Relaxed structures: Pt(001) on HfSiO4(101) (zircon structure)

The metal film is strained to fit the substrate, and the learned potential PET-MAD placed it. DFT then relaxed the substrate's upper half and the film's two nearest planes, with the rest of the film rigid.

The strained film alone (32 Pt atoms), relaxed in r2SCAN+rVV10:
32
Lattice="5.5184 0 0 2.2955 10.5557 0 0 0 26.6695" pbc="T T F"
Pt 0.63 1.227 14.79
Pt 3.39 1.217 14.792
Pt 1.922 3.666 15.078
Pt 4.68 3.668 15.083
Pt 1.764 6.501 15.098
Pt 4.524 6.507 15.104
Pt 4.332 9.345 15.071
Pt 7.089 9.337 15.075
Pt 3.195 5.165 17.072
Pt 5.953 5.163 17.074
Pt 3.072 7.832 17.068
Pt 5.832 7.83 17.076
Pt 0.568 2.528 17.153
Pt 3.326 2.525 17.152
Pt 2.917 10.466 17.154
Pt 5.676 10.463 17.154
Pt 1.982 1.216 19.149
Pt 4.741 1.216 19.149
Pt 1.866 3.855 19.149
Pt 4.625 3.855 19.149
Pt 1.75 6.494 19.149
Pt 4.51 6.494 19.149
Pt 4.394 9.133 19.149
Pt 7.153 9.133 19.149
Pt 3.304 2.535 21.112
Pt 6.063 2.535 21.112
Pt 3.188 5.174 21.112
Pt 5.947 5.174 21.112
Pt 3.072 7.813 21.112
Pt 5.831 7.813 21.112
Pt 2.956 10.452 21.112
Pt 5.715 10.452 21.112

The substrate's slab alone (8 Hf, 32 O and 8 Si atoms), relaxed in r2SCAN+rVV10:
48
Lattice="5.5184 0 0 2.2955 10.5557 0 0 0 26.6695" pbc="T T F"
O 4.933 0.012 5.5
O 1.772 3.197 5.501
O 3.321 5.29 5.5
O 5.679 8.475 5.501
Hf 0.787 1.461 5.626
Hf 4.694 6.739 5.626
O 4.683 2.662 5.895
O 3.071 7.94 5.895
Si 2.073 4.594 6.246
Si 5.98 9.872 6.246
O 2.343 0.309 6.289
O 6.25 5.587 6.289
Si 4.738 2.62 7.476
Si 3.127 7.898 7.476
O 0.556 1.631 7.64
O 4.463 6.909 7.64
O 2.191 4.507 7.919
O 6.098 9.785 7.919
O 3.47 2.039 8.279
O 4.924 4.003 8.279
O 1.858 7.317 8.279
O 3.313 9.281 8.279
Hf 2.064 0.515 8.593
Hf 5.971 5.793 8.593
Hf 3.125 3.814 9.654
Hf 7.032 9.092 9.654
O 0.3 0.299 9.977
O 1.755 2.265 9.977
O 4.207 5.577 9.977
O 5.662 7.543 9.977
O 1.421 5.075 10.364
O 5.328 10.353 10.364
O 4.656 2.681 10.62
O 3.045 7.959 10.62
Si 0.476 1.691 10.771
Si 4.382 6.969 10.771
O 2.875 3.998 11.986
Si 1.54 4.987 12.047
O 6.782 9.276 11.986
Si 5.446 10.265 12.047
O 0.538 1.644 12.353
O 4.445 6.921 12.353
Hf 4.435 2.844 12.629
Hf 2.824 8.122 12.629
O 3.449 1.109 12.782
O 5.806 4.293 12.782
O 1.838 6.387 12.782
O 4.194 9.571 12.782

The strained film alone (32 Pt atoms), relaxed in r2SCAN+rVV10:
32
Lattice="5.5184 0 0 2.2955 10.5557 0 0 0 26.6695" pbc="T T F"
Pt 1.339 0.23 14.798
Pt 4.098 0.23 14.798
Pt 1.223 2.869 14.798
Pt 3.982 2.869 14.798
Pt 3.866 5.508 14.798
Pt 6.625 5.508 14.798
Pt 3.75 8.147 14.798
Pt 6.51 8.147 14.798
Pt 2.66 1.552 16.8
Pt 5.419 1.552 16.8
Pt 2.544 4.191 16.8
Pt 5.303 4.191 16.8
Pt 2.428 6.83 16.8
Pt 5.187 6.83 16.8
Pt 2.312 9.469 16.8
Pt 5.071 9.469 16.8
Pt 1.337 0.234 18.829
Pt 4.097 0.234 18.829
Pt 1.222 2.873 18.829
Pt 3.981 2.873 18.829
Pt 3.865 5.512 18.829
Pt 6.624 5.512 18.829
Pt 3.749 8.151 18.829
Pt 6.508 8.151 18.829
Pt 2.659 1.554 20.792
Pt 5.418 1.554 20.792
Pt 2.543 4.193 20.792
Pt 5.302 4.193 20.792
Pt 2.427 6.832 20.792
Pt 5.186 6.832 20.792
Pt 2.311 9.47 20.792
Pt 5.07 9.47 20.792
